Relaxed structures: Fm-3m CrN(100) on I-42d ZnSiAs2(101)

4 cells of CrN(100) on 2 of ZnSiAs2(101), with [01-1] along [010]; the film is strained by +2.6% and −3.0% in the plane and +0.2% along its normal. The learned potential PET-MAD placed the film on the substrate, for up to three pairs of terminations. DFT then relaxed up to 6 Å on each side of the interface, with the rest of the substrate held and the rest of the film rigid, and the same atoms of each slab alone.

The interface (40 As, 88 Cr, 88 N, 20 Si and 20 Zn atoms), relaxed in r2SCAN+rVV10:
256
Lattice="5.5918 0 0 0 12.2522 0 0 0 61.44" pbc="T T F"
As 1.811 1.494 6.664
Zn 0.092 0.059 7.179
Zn 0.426 3.081 7.897
As 1.569 5.228 8.066
As 4.024 11.009 8.155
Si 2.779 0.737 8.679
As 1.378 8.838 9.112
Si 0.317 6.821 9.2
As 4.142 2.592 9.357
Si 2.823 4.456 9.924
Si 5.558 10.576 9.943
As 1.399 0.14 10.533
As 4.135 6.328 10.569
Zn 2.725 8.251 11.149
Zn 0.024 2.031 11.216
As 1.479 3.9 11.809
As 4.254 10.025 11.83
Zn 0 5.745 12.441
Zn 2.796 11.871 12.441
As 4.194 1.502 13.125
As 1.398 7.628 13.125
Si 2.796 3.32 13.684
Si 0 9.446 13.684
As 4.123 5.171 14.306
As 1.327 11.297 14.306
Si 0 0.895 14.928
Si 2.796 7.021 14.928
As 1.398 2.713 15.487
As 4.194 8.84 15.487
Zn 0 4.596 16.172
Zn 2.796 10.722 16.172
As 4.264 0.321 16.794
As 1.468 6.447 16.794
Zn 2.796 2.171 17.416
Zn 0 8.297 17.416
As 4.194 4.054 18.101
As 1.398 10.18 18.101
Si 2.796 5.872 18.66
Si 0 11.998 18.66
As 1.327 1.597 19.282
As 4.123 7.723 19.282
Si 0 3.447 19.904
Si 2.796 9.573 19.904
As 1.398 5.266 20.463
As 4.194 11.392 20.463
Zn 2.796 1.022 21.148
Zn 0 7.148 21.148
As 4.264 2.873 21.769
As 1.468 8.999 21.769
Zn 2.796 4.723 22.391
Zn 0 10.849 22.391
As 1.398 0.48 23.076
As 4.194 6.606 23.076
Si 0 2.298 23.635
Si 2.796 8.424 23.635
As 1.327 4.149 24.257
As 4.123 10.275 24.257
Si 0 5.999 24.879
Si 2.796 12.125 24.879
As 4.194 1.691 25.438
As 1.398 7.817 25.438
Zn 2.804 3.57 26.089
Zn 0.017 9.728 26.109
As 4.271 5.398 26.74
As 1.485 11.556 26.771
Zn 2.858 7.288 27.32
Zn 5.526 1.077 27.44
As 1.343 3.012 28.003
As 4.215 9.19 28.008
Si 0.004 4.869 28.627
Si 2.809 10.991 28.665
As 1.341 6.719 29.136
Si 3.114 2.474 29.365
As 4.202 0.477 29.507
Si 0.084 8.64 29.783
As 1.272 10.585 30.449
As 4.397 4.022 30.524
Zn 3.096 6.047 30.574
As 4.436 7.767 31.478
Zn 2.829 9.443 31.897
Cr 4.468 7.808 33.95
N 3.006 9.386 33.916
N 0.219 0.184 33.993
N 3.022 0.177 33.988
Cr 1.614 1.705 34.033
Cr 4.407 1.708 34.026
N 0.227 3.225 34.001
N 3.021 3.225 33.983
Cr 1.619 4.741 34.034
Cr 4.413 4.745 34.017
N 0.235 6.266 34.045
N 3.014 6.282 33.975
Cr 1.577 7.775 34.036
N 0.229 9.369 34.025
Cr 1.583 10.925 34.021
Cr 4.443 10.931 34.032
Cr 0.324 0.169 36.038
Cr 3.12 0.167 36.03
N 1.744 1.697 36.009
N 4.539 1.698 36.009
Cr 0.327 3.229 36.033
Cr 3.122 3.23 36.035
N 1.745 4.759 36.01
N 4.537 4.758 36.007
Cr 0.319 6.286 36.04
Cr 3.132 6.302 36.019
N 1.75 7.829 36.001
N 4.526 7.827 36.044
Cr 0.324 9.354 36.025
Cr 3.123 9.354 36.013
N 1.743 10.889 36.005
N 4.536 10.887 36.006
N 0.443 0.165 38.111
N 3.24 0.165 38.11
Cr 1.842 1.697 38.11
Cr 4.637 1.696 38.108
N 0.443 3.227 38.115
N 3.241 3.227 38.109
Cr 1.843 4.761 38.108
Cr 4.639 4.76 38.107
N 0.447 6.288 38.125
N 3.238 6.289 38.11
Cr 1.842 7.821 38.108
Cr 4.645 7.823 38.087
N 0.445 9.357 38.122
N 3.238 9.356 38.088
Cr 1.839 10.885 38.104
Cr 4.636 10.882 38.108
Cr 0.553 0.163 40.162
Cr 3.349 0.163 40.162
N 1.951 1.694 40.162
N 4.747 1.694 40.162
Cr 0.553 3.226 40.162
Cr 3.349 3.226 40.162
N 1.951 4.758 40.162
N 4.747 4.758 40.162
Cr 0.553 6.289 40.162
Cr 3.349 6.289 40.162
N 1.951 7.821 40.162
N 4.747 7.821 40.162
Cr 0.553 9.352 40.162
Cr 3.349 9.352 40.162
N 1.951 10.884 40.162
N 4.747 10.884 40.162
N 0.654 0.163 42.239
N 3.45 0.163 42.239
Cr 2.053 1.694 42.239
Cr 4.848 1.694 42.239
N 0.654 3.226 42.239
N 3.45 3.226 42.239
Cr 2.053 4.758 42.239
Cr 4.848 4.758 42.239
N 0.654 6.289 42.239
N 3.45 6.289 42.239
Cr 2.053 7.821 42.239
Cr 4.848 7.821 42.239
N 0.654 9.352 42.239
N 3.45 9.352 42.239
Cr 2.053 10.884 42.239
Cr 4.848 10.884 42.239
Cr 0.756 0.163 44.316
Cr 3.552 0.163 44.316
N 2.154 1.694 44.316
N 4.95 1.694 44.316
Cr 0.756 3.226 44.316
Cr 3.552 3.226 44.316
N 2.154 4.758 44.316
N 4.95 4.758 44.316
Cr 0.756 6.289 44.316
Cr 3.552 6.289 44.316
N 2.154 7.821 44.316
N 4.95 7.821 44.316
Cr 0.756 9.352 44.316
Cr 3.552 9.352 44.316
N 2.154 10.884 44.316
N 4.95 10.884 44.316
N 0.857 0.163 46.393
N 3.653 0.163 46.393
Cr 2.255 1.694 46.393
Cr 5.051 1.694 46.393
N 0.857 3.226 46.393
N 3.653 3.226 46.393
Cr 2.255 4.758 46.393
Cr 5.051 4.758 46.393
N 0.857 6.289 46.393
N 3.653 6.289 46.393
Cr 2.255 7.821 46.393
Cr 5.051 7.821 46.393
N 0.857 9.352 46.393
N 3.653 9.352 46.393
Cr 2.255 10.884 46.393
Cr 5.051 10.884 46.393
Cr 0.958 0.163 48.47
Cr 3.754 0.163 48.47
N 2.356 1.694 48.47
N 5.152 1.694 48.47
Cr 0.958 3.226 48.47
Cr 3.754 3.226 48.47
N 2.356 4.758 48.47
N 5.152 4.758 48.47
Cr 0.958 6.289 48.47
Cr 3.754 6.289 48.47
N 2.356 7.821 48.47
N 5.152 7.821 48.47
Cr 0.958 9.352 48.47
Cr 3.754 9.352 48.47
N 2.356 10.884 48.47
N 5.152 10.884 48.47
N 1.06 0.163 50.547
N 3.855 0.163 50.547
Cr 2.457 1.694 50.547
Cr 5.253 1.694 50.547
N 1.06 3.226 50.547
N 3.855 3.226 50.547
Cr 2.457 4.758 50.547
Cr 5.253 4.758 50.547
N 1.06 6.289 50.547
N 3.855 6.289 50.547
Cr 2.457 7.821 50.547
Cr 5.253 7.821 50.547
N 1.06 9.352 50.547
N 3.855 9.352 50.547
Cr 2.457 10.884 50.547
Cr 5.253 10.884 50.547
Cr 1.161 0.163 52.624
Cr 3.957 0.163 52.624
N 2.559 1.694 52.624
N 5.355 1.694 52.624
Cr 1.161 3.226 52.624
Cr 3.957 3.226 52.624
N 2.559 4.758 52.624
N 5.355 4.758 52.624
Cr 1.161 6.289 52.624
Cr 3.957 6.289 52.624
N 2.559 7.821 52.624
N 5.355 7.821 52.624
Cr 1.161 9.352 52.624
Cr 3.957 9.352 52.624
N 2.559 10.884 52.624
N 5.355 10.884 52.624
N 1.262 0.163 54.701
N 4.058 0.163 54.701
Cr 2.66 1.694 54.701
Cr 5.456 1.694 54.701
N 1.262 3.226 54.701
N 4.058 3.226 54.701
Cr 2.66 4.758 54.701
Cr 5.456 4.758 54.701
N 1.262 6.289 54.701
N 4.058 6.289 54.701
Cr 2.66 7.821 54.701
Cr 5.456 7.821 54.701
N 1.262 9.352 54.701
N 4.058 9.352 54.701
Cr 2.66 10.884 54.701
Cr 5.456 10.884 54.701

The strained slab of Fm-3m CrN(100) alone (88 Cr and 88 N atoms), relaxed in r2SCAN+rVV10:
176
Lattice="5.5918 0 0 0 12.2522 0 0 0 34.56" pbc="T T F"
N 0.236 0.146 6.951
N 3.032 0.146 6.951
Cr 1.617 1.677 7.002
Cr 4.413 1.677 7.002
N 0.236 3.209 6.951
N 3.032 3.209 6.951
Cr 1.617 4.74 7.002
Cr 4.413 4.74 7.002
N 0.236 6.272 6.951
N 3.032 6.272 6.951
Cr 1.617 7.803 7.002
Cr 4.413 7.803 7.002
N 0.236 9.335 6.951
N 3.032 9.335 6.951
Cr 1.617 10.866 7.002
Cr 4.413 10.866 7.002
Cr 0.332 0.146 8.992
Cr 3.128 0.146 8.992
N 1.755 1.678 8.973
N 4.551 1.678 8.973
Cr 0.332 3.209 8.992
Cr 3.128 3.209 8.992
N 1.755 4.741 8.973
N 4.551 4.741 8.973
Cr 0.332 6.273 8.992
Cr 3.128 6.273 8.992
N 1.755 7.804 8.973
N 4.551 7.804 8.973
Cr 0.332 9.335 8.992
Cr 3.128 9.335 8.992
N 1.755 10.867 8.973
N 4.551 10.867 8.973
N 0.448 0.148 11.075
N 3.244 0.148 11.075
Cr 1.847 1.679 11.073
Cr 4.643 1.679 11.073
N 0.448 3.211 11.075
N 3.244 3.211 11.075
Cr 1.847 4.742 11.073
Cr 4.643 4.742 11.073
N 0.448 6.274 11.075
N 3.244 6.274 11.075
Cr 1.847 7.805 11.073
Cr 4.643 7.805 11.073
N 0.448 9.337 11.075
N 3.244 9.337 11.075
Cr 1.847 10.868 11.073
Cr 4.643 10.868 11.073
Cr 0.552 0.149 13.126
Cr 3.348 0.149 13.126
N 1.95 1.681 13.126
N 4.746 1.681 13.126
Cr 0.552 3.212 13.126
Cr 3.348 3.212 13.126
N 1.95 4.744 13.126
N 4.746 4.744 13.126
Cr 0.552 6.275 13.126
Cr 3.348 6.275 13.126
N 1.95 7.807 13.126
N 4.746 7.807 13.126
Cr 0.552 9.338 13.126
Cr 3.348 9.338 13.126
N 1.95 10.87 13.126
N 4.746 10.87 13.126
N 0.653 0.149 15.203
N 3.449 0.149 15.203
Cr 2.051 1.681 15.203
Cr 4.847 1.681 15.203
N 0.653 3.212 15.203
N 3.449 3.212 15.203
Cr 2.051 4.744 15.203
Cr 4.847 4.744 15.203
N 0.653 6.275 15.203
N 3.449 6.275 15.203
Cr 2.051 7.807 15.203
Cr 4.847 7.807 15.203
N 0.653 9.338 15.203
N 3.449 9.338 15.203
Cr 2.051 10.87 15.203
Cr 4.847 10.87 15.203
Cr 0.755 0.149 17.28
Cr 3.551 0.149 17.28
N 2.153 1.681 17.28
N 4.949 1.681 17.28
Cr 0.755 3.212 17.28
Cr 3.551 3.212 17.28
N 2.153 4.744 17.28
N 4.949 4.744 17.28
Cr 0.755 6.275 17.28
Cr 3.551 6.275 17.28
N 2.153 7.807 17.28
N 4.949 7.807 17.28
Cr 0.755 9.338 17.28
Cr 3.551 9.338 17.28
N 2.153 10.87 17.28
N 4.949 10.87 17.28
N 0.856 0.149 19.357
N 3.652 0.149 19.357
Cr 2.254 1.681 19.357
Cr 5.05 1.681 19.357
N 0.856 3.212 19.357
N 3.652 3.212 19.357
Cr 2.254 4.744 19.357
Cr 5.05 4.744 19.357
N 0.856 6.275 19.357
N 3.652 6.275 19.357
Cr 2.254 7.807 19.357
Cr 5.05 7.807 19.357
N 0.856 9.338 19.357
N 3.652 9.338 19.357
Cr 2.254 10.87 19.357
Cr 5.05 10.87 19.357
Cr 0.957 0.149 21.434
Cr 3.753 0.149 21.434
N 2.355 1.681 21.434
N 5.151 1.681 21.434
Cr 0.957 3.212 21.434
Cr 3.753 3.212 21.434
N 2.355 4.744 21.434
N 5.151 4.744 21.434
Cr 0.957 6.275 21.434
Cr 3.753 6.275 21.434
N 2.355 7.807 21.434
N 5.151 7.807 21.434
Cr 0.957 9.338 21.434
Cr 3.753 9.338 21.434
N 2.355 10.87 21.434
N 5.151 10.87 21.434
N 1.058 0.149 23.511
N 3.854 0.149 23.511
Cr 2.456 1.681 23.511
Cr 5.252 1.681 23.511
N 1.058 3.212 23.511
N 3.854 3.212 23.511
Cr 2.456 4.744 23.511
Cr 5.252 4.744 23.511
N 1.058 6.275 23.511
N 3.854 6.275 23.511
Cr 2.456 7.807 23.511
Cr 5.252 7.807 23.511
N 1.058 9.338 23.511
N 3.854 9.338 23.511
Cr 2.456 10.87 23.511
Cr 5.252 10.87 23.511
Cr 1.16 0.149 25.588
Cr 3.956 0.149 25.588
N 2.558 1.681 25.588
N 5.354 1.681 25.588
Cr 1.16 3.212 25.588
Cr 3.956 3.212 25.588
N 2.558 4.744 25.588
N 5.354 4.744 25.588
Cr 1.16 6.275 25.588
Cr 3.956 6.275 25.588
N 2.558 7.807 25.588
N 5.354 7.807 25.588
Cr 1.16 9.338 25.588
Cr 3.956 9.338 25.588
N 2.558 10.87 25.588
N 5.354 10.87 25.588
N 1.261 0.149 27.665
N 4.057 0.149 27.665
Cr 2.659 1.681 27.665
Cr 5.455 1.681 27.665
N 1.261 3.212 27.665
N 4.057 3.212 27.665
Cr 2.659 4.744 27.665
Cr 5.455 4.744 27.665
N 1.261 6.275 27.665
N 4.057 6.275 27.665
Cr 2.659 7.807 27.665
Cr 5.455 7.807 27.665
N 1.261 9.338 27.665
N 4.057 9.338 27.665
Cr 2.659 10.87 27.665
Cr 5.455 10.87 27.665
